Relaxed structures from a DFT study of these cases:
- tetrakis(dimethylamido)hafnium adsorbed on a full inhibitor layer of butylphosphonic acid (bound by BuPO3H2 + OH* → PC4H10O3* + H2O; 4.5 per nm²) on hydroxylated monoclinic ZrO2(-111), with 4.5 bridging OH per nm²
- the reaction [C4H10O3P]H* + Hf(NMe2)4 → [C4H10O3P]Hf(NMe2)3* + HNMe2 (Hf(NMe2)4 = tetrakis(dimethylamido)hafnium) at a full inhibitor layer of butylphosphonic acid (bound by BuPO3H2 + OH* → PC4H10O3* + H2O; 4.5 per nm²) on hydroxylated monoclinic ZrO2(-111), with 4.5 bridging OH per nm²
- the reaction O-H* + Hf(NMe2)4 → O-Hf(NMe2)3* + HNMe2 (Hf(NMe2)4 = tetrakis(dimethylamido)hafnium) at a full inhibitor layer of butylphosphonic acid (bound by BuPO3H2 + OH* → PC4H10O3* + H2O; 4.5 per nm²) on hydroxylated monoclinic ZrO2(-111), with 4.5 bridging OH per nm²
- tetrakis(dimethylamido)hafnium adsorbed on a full inhibitor layer of butylphosphonic acid (bound by BuPO3H2 + OH* → PC4H10O3* + H2O; 4.5 per nm²), less one molecule per cell, on hydroxylated monoclinic ZrO2(-111), with 4.5 bridging OH per nm²
- the reaction [C4H10O3P]H* + Hf(NMe2)4 → [C4H10O3P]Hf(NMe2)3* + HNMe2 (Hf(NMe2)4 = tetrakis(dimethylamido)hafnium) at a full inhibitor layer of butylphosphonic acid (bound by BuPO3H2 + OH* → PC4H10O3* + H2O; 4.5 per nm²), less one molecule per cell, on hydroxylated monoclinic ZrO2(-111), with 4.5 bridging OH per nm²
- the reaction O-H* + Hf(NMe2)4 → O-Hf(NMe2)3* + HNMe2 (Hf(NMe2)4 = tetrakis(dimethylamido)hafnium) at a full inhibitor layer of butylphosphonic acid (bound by BuPO3H2 + OH* → PC4H10O3* + H2O; 4.5 per nm²), less one molecule per cell, on hydroxylated monoclinic ZrO2(-111), with 4.5 bridging OH per nm²

They can include metastable forms and reference structures, such as a clean host or a free molecule. Learned potentials proposed many of the starting structures, and made any amorphous part.

A slab (C24H66O90P6Zr36), relaxed in r2SCAN+rVV10 with the first 45 atoms held:
222
Lattice="11.9703 0 0 -4.9808 11.1149 0 0 0 32.5" pbc="T T F"
H 0.136 2.003 6.001
H 6.455 5.707 6.001
H 0.808 9.414 6
H 7.439 2.711 6.131
H 1.79 6.416 6.131
H -3.862 10.115 6.135
O -0.314 2.757 6.399
O 6.005 6.461 6.4
O 0.357 10.167 6.4
O 7.946 3.331 6.665
O 2.297 7.037 6.664
O -3.355 10.739 6.665
O 10.665 0.424 7.316
O 5.014 4.129 7.315
O -0.636 7.834 7.316
O 4.149 0.677 7.63
O 8.146 0.699 7.563
Zr 9.684 2.355 7.648
O -1.501 4.382 7.631
O 2.496 4.404 7.561
Zr 4.033 6.059 7.648
O -3.155 8.109 7.562
O 4.819 8.087 7.63
Zr -1.617 9.764 7.648
Zr 3.741 2.632 8.046
Zr -1.91 6.337 8.046
Zr 4.411 10.042 8.046
Zr 6.226 0.108 8.101
Zr 0.575 3.813 8.1
Zr 6.894 7.518 8.101
O 1.751 2.014 8.175
O 8.07 5.719 8.178
O 2.42 9.424 8.178
Zr 0.501 0.4 8.405
Zr 6.821 4.106 8.405
Zr 1.17 7.811 8.405
O 5.89 2.14 8.743
O 0.24 5.845 8.743
O 6.559 9.55 8.743
O -0.659 2.231 9.026
O 5.661 5.936 9.027
O 0.01 9.641 9.027
O 8.57 3.07 9.241
O 2.919 6.775 9.241
O -2.731 10.48 9.241
O 3.808 3.034 9.981
O -1.847 6.715 9.993
O 4.469 10.435 9.978
O 6.672 0.198 10.32
O 1.028 3.915 10.322
O 7.355 7.591 10.321
O 0.237 0.309 10.541
O 6.576 4.024 10.546
O 0.906 7.723 10.534
Zr 5.541 2.054 10.884
Zr -0.109 5.755 10.888
Zr 6.211 9.446 10.87
O -1.407 4.164 11.041
O 4.919 7.865 11.018
O 4.244 0.474 11.057
Zr 6.069 6.04 11.143
Zr 0.387 9.749 11.142
Zr -0.258 2.341 11.157
Zr 2.976 7.26 11.236
Zr -2.691 10.96 11.234
Zr 8.632 3.536 11.265
O 9.762 1.72 11.445
O 4.107 5.47 11.425
O -1.56 9.151 11.407
Zr 8.44 0.146 11.575
Zr 2.808 3.881 11.582
Zr -2.836 7.554 11.607
O 1.818 1.884 11.814
O 2.431 9.279 11.841
O 8.136 5.563 11.884
O 7.311 1.985 12.115
O 1.679 5.72 12.098
O -3.991 9.381 12.079
O 4.548 2.983 12.446
O 5.115 10.22 12.447
O -1.105 6.618 12.493
O -0.165 2.855 13.173
O 6.159 6.499 13.184
O 0.424 10.143 13.211
O -2.362 11.074 13.402
O 8.937 3.645 13.455
O 3.339 7.464 13.474
O 8.102 0.01 13.691
O 2.454 3.757 13.697
O -3.186 7.505 13.715
O 0.127 0.209 13.806
Zr 1.545 1.76 13.938
Zr 7.897 5.441 14.007
Zr 2.135 9.174 13.95
O 0.884 7.589 14.159
Zr -3.675 9.526 14.243
Zr 7.62 2.041 14.319
O 6.564 3.886 14.33
Zr 2.031 5.769 14.298
O 5.673 1.434 14.405
Zr 5.238 10.846 14.428
Zr 4.538 3.323 14.499
Zr -1.104 7.081 14.553
Zr -1.295 3.598 14.713
O 0.173 5.091 14.699
Zr 5.043 7.255 14.676
O 6.405 8.948 14.674
Zr -0.722 11.031 14.706
O 9.657 1.703 14.847
O 4.091 5.387 14.825
O -2.307 5.458 15.031
O -1.631 9.116 14.969
O 3.27 1.753 15.065
O 3.927 9.161 15.29
O 0.423 2.064 15.735
O 6.992 6.449 15.708
O 1.361 9.849 15.823
O -3.519 10.882 16.055
O 7.402 0.973 16.331
H 3.896 9.154 16.255
O 2.017 6.339 16.379
O 10.972 0.032 16.469
P 0.354 0.73 16.57
O 4.959 3.382 16.696
O -0.446 6.999 16.658
O 4.891 0.307 16.828
O 8.017 3.776 16.77
H -2.785 8.177 16.763
P 1.407 11.042 16.794
O -1.453 3.572 16.908
O 5.033 7.217 16.903
P 6.475 6.775 17.122
P 0.78 6.357 17.278
H 8.496 1.405 17.408
H -0.282 4.404 17.407
H 7.1 4.742 17.492
H 6.991 9.032 17.494
P 9.183 3.379 17.647
H 4.198 1.12 17.788
O 0.493 4.904 17.81
C -3.084 7.997 17.796
C 7.371 8.094 17.913
O 6.642 5.514 18.009
H -2.75 6.982 18.027
O 9.048 1.877 18.099
P 4.597 3.171 18.123
H 2.678 4.4 18.114
H 4.047 10.475 18.112
C 0.672 1.263 18.249
H 3.187 8.935 18.17
H 1.756 1.335 18.35
H 0.293 2.287 18.298
O 3.84 1.841 18.437
H -2.575 10.01 18.361
H -1.267 8.861 18.48
C 1.909 10.656 18.467
H 4.037 5.408 18.571
H 1.181 8.258 18.586
C 3.245 9.931 18.624
C -2.336 8.991 18.679
C 3.553 4.448 18.768
C 1.222 7.193 18.805
H 6.954 0.521 18.955
O 5.946 3.053 18.99
H 9.52 5.293 19.007
H 2.269 6.952 19.018
H 7.052 8.043 18.958
H 1.098 10.113 18.959
C 9.249 4.254 19.21
H 7.267 10.486 19.213
C 0.069 0.431 19.373
H 10.95 0.54 19.355
H 8.225 4.261 19.595
H 5.804 2.472 19.745
H -0.705 7.053 19.764
H -0.734 3.757 19.887
H 4.569 7.87 19.86
H 5.671 9.24 19.941
C 0.343 6.866 20.01
C 3.592 9.783 20.103
C 10.204 3.645 20.236
C 3.131 4.28 20.232
H 0.412 5.798 20.234
C -2.626 8.815 20.166
H 10.018 2.57 20.325
C 4.749 8.831 20.35
H 2.159 4.767 20.359
H -3.642 9.118 20.421
H 2.954 3.221 20.453
H -2.522 7.77 20.471
H 3.82 10.775 20.511
H 2.706 9.428 20.635
H 1.704 0.653 20.745
C 0.626 0.858 20.727
H 0.525 1.944 20.824
H -1.949 9.412 20.782
H 4.251 5.934 21.012
H 0.613 8.744 21.016
H 5.091 4.411 21.141
C 4.104 4.874 21.243
C 0.748 7.678 21.235
H 1.823 7.537 21.405
H 4.905 8.651 21.416
H -1.778 5.384 21.493
C -1.921 4.305 21.601
C -0.053 0.176 21.907
H 10.84 0.365 21.899
H 9.018 4.168 21.947
H 7.075 10.208 21.878
H 0.085 3.891 22.317
H -1.082 7.484 22.391
C -0.008 7.323 22.507
C -0.953 3.753 22.636
C 3.596 4.726 22.671
H -1.107 2.683 22.785
H 2.627 5.219 22.79
H 0.144 6.275 22.772
H 0.342 0.536 22.859
H 3.462 3.674 22.935
H 0.33 7.931 23.348
H 4.284 5.167 23.394
H -1.072 4.247 23.603

A slab (C32H90HfN4O90P6Zr36), relaxed in r2SCAN+rVV10 with the first 45 atoms held:
259
Lattice="11.9703 0 0 -4.9808 11.1149 0 0 0 35" pbc="T T F"
H 0.136 2.003 6.001
H 6.455 5.707 6.001
H 0.808 9.414 6
H 7.439 2.711 6.131
H 1.79 6.416 6.131
H -3.862 10.115 6.135
O -0.314 2.757 6.399
O 6.005 6.461 6.4
O 0.357 10.167 6.4
O 7.946 3.331 6.665
O 2.297 7.037 6.664
O -3.355 10.739 6.665
O 10.665 0.424 7.316
O 5.014 4.129 7.315
O -0.636 7.834 7.316
O 4.149 0.677 7.63
O 8.146 0.699 7.563
Zr 9.684 2.355 7.648
O -1.501 4.382 7.631
O 2.496 4.404 7.561
Zr 4.033 6.059 7.648
O -3.155 8.109 7.562
O 4.819 8.087 7.63
Zr -1.617 9.764 7.648
Zr 3.741 2.632 8.046
Zr -1.91 6.337 8.046
Zr 4.411 10.042 8.046
Zr 6.226 0.108 8.101
Zr 0.575 3.813 8.1
Zr 6.894 7.518 8.101
O 1.751 2.014 8.175
O 8.07 5.719 8.178
O 2.42 9.424 8.178
Zr 0.501 0.4 8.405
Zr 6.821 4.106 8.405
Zr 1.17 7.811 8.405
O 5.89 2.14 8.743
O 0.24 5.845 8.743
O 6.559 9.55 8.743
O -0.659 2.231 9.026
O 5.661 5.936 9.027
O 0.01 9.641 9.027
O 8.57 3.07 9.241
O 2.919 6.775 9.241
O -2.731 10.48 9.241
O 3.814 3.04 9.968
O -1.853 6.716 9.995
O 4.463 10.426 9.984
O 6.678 0.187 10.314
O 1.019 3.916 10.31
O 7.352 7.591 10.324
O 0.236 0.305 10.541
O 6.572 4.025 10.544
O 0.908 7.729 10.533
Zr 5.572 2.034 10.856
Zr -0.12 5.758 10.888
Zr 6.21 9.447 10.864
O 4.251 0.473 11.046
O 4.92 7.863 11.034
O -1.408 4.162 11.055
Zr 6.068 6.04 11.15
Zr -0.264 2.335 11.152
Zr 2.972 7.265 11.243
Zr 0.386 9.747 11.153
Zr -2.682 10.957 11.234
Zr 8.62 3.527 11.277
O 9.764 1.717 11.44
O 4.103 5.469 11.434
O -1.558 9.147 11.413
Zr 2.781 3.893 11.534
Zr 8.432 0.159 11.596
Zr -2.842 7.549 11.614
O 1.827 1.881 11.791
O 8.128 5.561 11.894
O 2.427 9.277 11.867
O 7.308 1.984 12.1
O 1.673 5.728 12.085
O -3.986 9.382 12.082
O 4.541 2.976 12.394
O 5.129 10.225 12.448
O -1.11 6.622 12.494
O -0.139 2.846 13.164
O 6.154 6.484 13.204
O 0.417 10.161 13.221
O -2.332 11.089 13.415
O 8.931 3.64 13.457
O 3.342 7.446 13.501
O 2.461 3.762 13.64
O 8.111 0.016 13.7
O -3.198 7.499 13.722
O 0.16 0.195 13.829
Zr 1.567 1.766 13.919
Zr 7.891 5.431 14.029
Zr 2.118 9.188 13.974
O 0.889 7.583 14.154
Zr -3.658 9.518 14.242
Zr 4.55 3.304 14.345
O 6.541 3.883 14.329
Zr 2.043 5.76 14.301
O 5.681 1.46 14.416
Zr 5.254 10.818 14.41
Zr 7.659 2.05 14.467
Zr -1.097 7.089 14.554
Zr -1.296 3.615 14.675
O 0.189 5.082 14.677
Zr 5.04 7.239 14.699
O 6.415 8.926 14.705
O 9.772 1.66 14.781
Zr -0.705 11.043 14.758
O 4.102 5.329 14.876
O -2.299 5.472 15.021
O -1.631 9.112 14.972
O 3.295 1.802 15.077
O 3.906 9.172 15.308
O 0.521 2.05 15.755
O 6.94 6.333 15.771
O 1.196 9.859 15.805
O -3.484 10.833 16.068
O 7.44 0.853 16.265
O 8.224 3.345 16.302
H 3.901 9.137 16.274
O 2.04 6.364 16.381
O 11.02 0.081 16.523
P 0.446 0.729 16.58
O -0.439 6.94 16.651
H -2.814 7.952 16.697
P 1.387 11.05 16.793
O 4.91 0.443 16.893
O -1.353 3.567 16.85
O 5.009 7.248 16.891
P 6.419 6.728 17.17
H 9.894 1.045 17.274
P 0.802 6.331 17.277
P 9.247 3.118 17.396
H -0.201 4.36 17.396
H 7.032 8.966 17.474
O 0.576 4.863 17.792
C -3.074 7.889 17.754
O 9.394 1.638 17.902
C 7.389 8.027 17.91
O 5.776 3.23 18.044
H 6.196 4.569 17.978
H 4.024 10.313 18.023
H -2.741 6.899 18.08
H 3.089 8.817 18.088
H -2.541 9.944 18.088
H 4.475 1.064 18.245
O 6.5 5.567 18.172
C 0.808 1.219 18.271
H 2.825 3.702 18.32
H -1.233 8.811 18.297
H 1.898 1.188 18.382
H 0.513 2.269 18.351
C 1.925 10.615 18.439
C -2.296 8.964 18.505
C 3.21 9.803 18.548
H 1.102 8.245 18.595
H 8.926 5.018 18.786
C 1.16 7.181 18.819
H 7.054 0.479 18.911
H 3.794 5.045 18.869
C 8.958 3.941 18.959
H 7.103 8.016 18.965
H 1.098 10.133 18.97
H 2.198 6.965 19.088
O 4.328 1.481 19.167
P 4.87 2.968 19.212
C 3.441 4.047 19.156
H -4.672 10.444 19.182
H 11.011 0.528 19.282
H 7.969 3.651 19.323
C 0.123 0.391 19.352
H -0.937 3.831 19.574
H -0.822 6.93 19.63
H 4.528 7.698 19.8
H 5.649 9.054 19.878
C 10.047 3.565 19.97
C 0.213 6.843 19.973
C -2.553 8.939 20.004
C 3.581 9.64 20.015
H 10.049 2.479 20.102
H 1.589 4.287 20.208
H 0.342 5.798 20.263
C 4.711 8.666 20.275
H -3.576 9.22 20.254
H -2.398 7.939 20.411
H 3.85 10.626 20.404
C 2.637 4.104 20.457
H -1.89 9.629 20.532
O 5.526 3.11 20.603
H 6.115 5.644 20.579
H 2.688 9.326 20.567
C 0.597 0.785 20.743
H 1.681 0.626 20.801
H 0.44 1.861 20.875
H 3.055 6.154 20.898
H 0.321 8.788 20.866
H 2.648 3.128 20.959
H 7.745 6.146 21.014
H 7.53 1.283 21.238
H -2.051 5.318 21.204
C 0.453 7.747 21.179
C 9.847 4.231 21.322
H 4.847 8.501 21.346
H 3.997 1.406 21.403
C 3.134 5.188 21.408
C 6.73 5.982 21.41
H 1.505 7.656 21.474
H 4.206 5.067 21.597
H 0.739 11.049 21.627
H 10.774 0.081 21.73
H 8.832 4.03 21.68
H 6.359 6.962 21.745
H 7.143 10.076 21.85
C 11.858 0.022 21.854
H 9.096 1.465 22.021
H -0.088 3.922 22.004
C 8.053 1.172 22.196
H -1.469 7.73 22.215
H -0.717 10.278 22.289
N 4.289 1.288 22.373
C -1.11 3.755 22.352
C -0.426 7.462 22.392
C -0.005 11.099 22.421
H 8.048 0.101 22.452
H 10.761 2.683 22.538
N 6.734 5.03 22.497
H 1.313 5.343 22.561
Hf 5.905 3.159 22.656
C 2.383 5.245 22.727
H -0.408 6.405 22.659
H 0.126 0.422 22.843
H 2.439 0.395 22.908
H 2.507 2.161 23.098
C 3.073 1.236 23.201
N 7.434 1.972 23.23
H -1.228 4.269 23.309
H 2.552 4.344 23.321
H 8.588 5.72 23.251
H 2.703 6.096 23.33
H -0.084 8.023 23.265
H 0.498 10.98 23.381
C 7.556 5.532 23.583
H 7.167 6.485 23.974
H 3.348 1.112 24.245
H 4.873 5.645 24.313
H 9.203 2.218 24.359
H 7.593 4.823 24.413
C 8.161 1.887 24.476
N 5.103 3.572 24.513
H 8.191 0.852 24.851
C 4.754 4.865 25.064
H 5.292 1.578 25.179
H 7.693 2.509 25.238
H 3.715 4.89 25.424
C 4.967 2.558 25.539
H 3.931 2.464 25.902
H 5.396 5.115 25.924
H 5.584 2.802 26.418

A slab (C30H83HfN3O90P6Zr36), relaxed in r2SCAN+rVV10 with the first 45 atoms held:
249
Lattice="11.9703 0 0 -4.9808 11.1149 0 0 0 35" pbc="T T F"
H 0.136 2.003 6.001
H 6.455 5.707 6.001
H 0.808 9.414 6
H 7.439 2.711 6.131
H 1.79 6.416 6.131
H -3.862 10.115 6.135
O -0.314 2.757 6.399
O 6.005 6.461 6.4
O 0.357 10.167 6.4
O 7.946 3.331 6.665
O 2.297 7.037 6.664
O -3.355 10.739 6.665
O 10.665 0.424 7.316
O 5.014 4.129 7.315
O -0.636 7.834 7.316
O 4.149 0.677 7.63
O 8.146 0.699 7.563
Zr 9.684 2.355 7.648
O -1.501 4.382 7.631
O 2.496 4.404 7.561
Zr 4.033 6.059 7.648
O -3.155 8.109 7.562
O 4.819 8.087 7.63
Zr -1.617 9.764 7.648
Zr 3.741 2.632 8.046
Zr -1.91 6.337 8.046
Zr 4.411 10.042 8.046
Zr 6.226 0.108 8.101
Zr 0.575 3.813 8.1
Zr 6.894 7.518 8.101
O 1.751 2.014 8.175
O 8.07 5.719 8.178
O 2.42 9.424 8.178
Zr 0.501 0.4 8.405
Zr 6.821 4.106 8.405
Zr 1.17 7.811 8.405
O 5.89 2.14 8.743
O 0.24 5.845 8.743
O 6.559 9.55 8.743
O -0.659 2.231 9.026
O 5.661 5.936 9.027
O 0.01 9.641 9.027
O 8.57 3.07 9.241
O 2.919 6.775 9.241
O -2.731 10.48 9.241
O 3.813 3.038 9.975
O -1.851 6.717 9.992
O 4.464 10.431 9.981
O 6.674 0.19 10.316
O 1.023 3.915 10.312
O 7.352 7.591 10.321
O 0.237 0.307 10.54
O 6.571 4.025 10.544
O 0.907 7.726 10.533
Zr 5.564 2.042 10.87
Zr -0.116 5.755 10.887
Zr 6.209 9.447 10.863
O 4.919 7.863 11.029
O 4.251 0.474 11.056
O -1.408 4.162 11.051
Zr 6.067 6.039 11.146
Zr 0.389 9.746 11.149
Zr -0.262 2.337 11.151
Zr 2.973 7.261 11.24
Zr -2.684 10.959 11.233
Zr 8.62 3.526 11.275
O 9.765 1.717 11.441
O 4.105 5.467 11.431
O -1.556 9.15 11.416
Zr 8.43 0.16 11.593
Zr 2.789 3.89 11.552
Zr -2.842 7.551 11.607
O 1.826 1.883 11.796
O 8.129 5.562 11.888
O 2.432 9.275 11.855
O 7.308 1.986 12.102
O 1.674 5.722 12.09
O -3.987 9.384 12.078
O 4.541 2.98 12.426
O 5.125 10.221 12.445
O -1.113 6.618 12.486
O -0.138 2.855 13.163
O 6.155 6.488 13.198
O 0.43 10.155 13.221
O -2.342 11.093 13.41
O 8.93 3.643 13.455
O 3.345 7.443 13.493
O 8.109 0.015 13.697
O 2.46 3.762 13.664
O -3.198 7.502 13.715
O 0.155 0.2 13.824
Zr 1.565 1.77 13.924
Zr 7.892 5.433 14.018
Zr 2.136 9.176 13.966
O 0.889 7.579 14.137
Zr -3.663 9.521 14.241
O 6.542 3.888 14.327
Zr 2.035 5.762 14.309
O 5.682 1.458 14.417
Zr 4.551 3.308 14.402
Zr 5.251 10.825 14.404
Zr 7.652 2.053 14.466
Zr -1.103 7.094 14.54
Zr -1.299 3.618 14.67
O 0.178 5.089 14.684
Zr 5.043 7.244 14.689
O 6.419 8.928 14.701
Zr -0.707 11.04 14.722
O 9.762 1.667 14.781
O 4.096 5.345 14.884
O -2.306 5.476 15.021
O -1.635 9.12 14.958
O 3.29 1.787 15.088
O 3.929 9.165 15.291
O 0.5 2.049 15.748
O 6.946 6.35 15.761
O 1.298 9.767 15.842
O -3.512 10.83 16.078
O 7.433 0.839 16.258
O 8.197 3.34 16.321
H 3.897 9.148 16.256
O 2 6.347 16.394
O 10.991 0.079 16.514
P 0.417 0.729 16.578
O -0.463 7.014 16.624
H -2.846 7.998 16.728
O 4.911 0.315 16.825
O -1.371 3.579 16.848
P 1.419 10.992 16.784
O 5.003 7.239 16.89
P 6.406 6.705 17.16
H 9.882 1.052 17.278
P 0.755 6.392 17.28
P 9.236 3.124 17.401
O 5.371 3.3 17.423
H -0.286 4.435 17.411
H 6.982 8.917 17.578
H 6.079 4.587 17.708
C -3.094 7.889 17.784
H 4.335 1.016 17.919
O 9.393 1.649 17.912
O 0.45 4.962 17.853
C 7.368 7.967 17.964
H 2.513 3.845 18.109
O 6.454 5.475 18.099
H -2.718 6.903 18.074
H 3.141 8.878 18.109
H 4.05 10.386 18.062
H -2.629 9.951 18.171
C 0.747 1.242 18.261
H 0.408 2.28 18.325
H 1.834 1.261 18.376
H -1.289 8.857 18.372
H 3.612 5.134 18.511
H 1.065 8.345 18.512
C 1.942 10.651 18.46
C -2.358 8.97 18.569
C 3.244 9.862 18.579
O 4.019 1.569 18.742
P 4.606 3.015 18.689
H 8.938 5.032 18.78
C 1.136 7.294 18.785
H 7.059 0.533 18.898
C 3.249 4.158 18.854
C 8.948 3.956 18.964
H 2.182 7.099 19.038
H 7.091 7.904 19.02
H 1.128 10.174 19.012
H 7.27 10.461 19.17
H 10.983 0.543 19.329
H 7.948 3.687 19.316
C 0.097 0.405 19.356
H -0.951 3.72 19.548
H -0.822 7.062 19.648
H 4.676 7.811 19.749
H 5.715 9.228 19.876
O 5.484 3.136 19.98
C 10.026 3.572 19.986
C 0.218 6.996 19.972
C 3.613 9.675 20.044
H 1.562 4.464 20.131
C -2.642 8.901 20.063
H 9.941 2.504 20.212
C 2.626 4.251 20.249
H 0.363 5.964 20.297
C 4.808 8.767 20.264
H -3.667 9.189 20.299
H -2.511 7.883 20.438
H 3.795 10.662 20.487
H 3.192 6.292 20.598
H 2.743 9.264 20.562
H -1.984 9.56 20.633
H 1.715 0.584 20.734
C 0.642 0.791 20.722
H 0.54 1.876 20.844
H 2.679 3.285 20.762
H 6.594 5.833 20.781
H 0.297 8.972 20.822
C 3.273 5.329 21.112
H -1.933 5.434 21.067
C 0.468 7.94 21.147
H 4.353 5.15 21.182
C 9.942 4.364 21.283
H 4.963 8.565 21.326
H 1.529 7.883 21.416
H 3.602 1.299 21.576
H 8.948 4.228 21.722
H 10.844 0.221 21.828
C 6.862 5.98 21.831
H 5.668 0.112 21.908
C 11.927 0.081 21.879
Hf 5.876 3.036 21.944
H 0.045 4.135 21.884
H 7.904 6.327 21.865
H 7.133 10.12 21.862
H 6.232 6.783 22.237
H -1.429 7.782 22.211
H 2.269 10.539 22.248
C -0.955 3.939 22.277
N 7.149 1.529 22.436
C -0.362 7.654 22.393
H -1.015 2.868 22.484
C 2.679 5.44 22.505
H 1.636 5.75 22.46
C 6.549 0.21 22.553
C 3.385 1.546 22.623
N 6.697 4.752 22.588
H 2.347 1.908 22.654
H -0.212 6.631 22.743
H 0.297 0.461 22.846
H 9.139 0.914 22.768
H 2.725 4.479 23.016
N 4.307 2.54 23.127
H 8.802 2.607 23.149
H 3.219 6.171 23.113
H 3.427 0.607 23.198
C 8.385 1.6 23.178
H -1.048 4.469 23.229
H -0.083 8.326 23.207
H 1.252 11.109 23.586
C 7.162 4.881 23.954
H 8.228 5.152 23.984
H 8.243 1.321 24.236
C 4.07 2.831 24.522
H 7.051 3.937 24.499
H 6.604 5.653 24.502
H 3.03 3.145 24.699
H 4.716 3.641 24.868
H 4.251 1.951 25.157
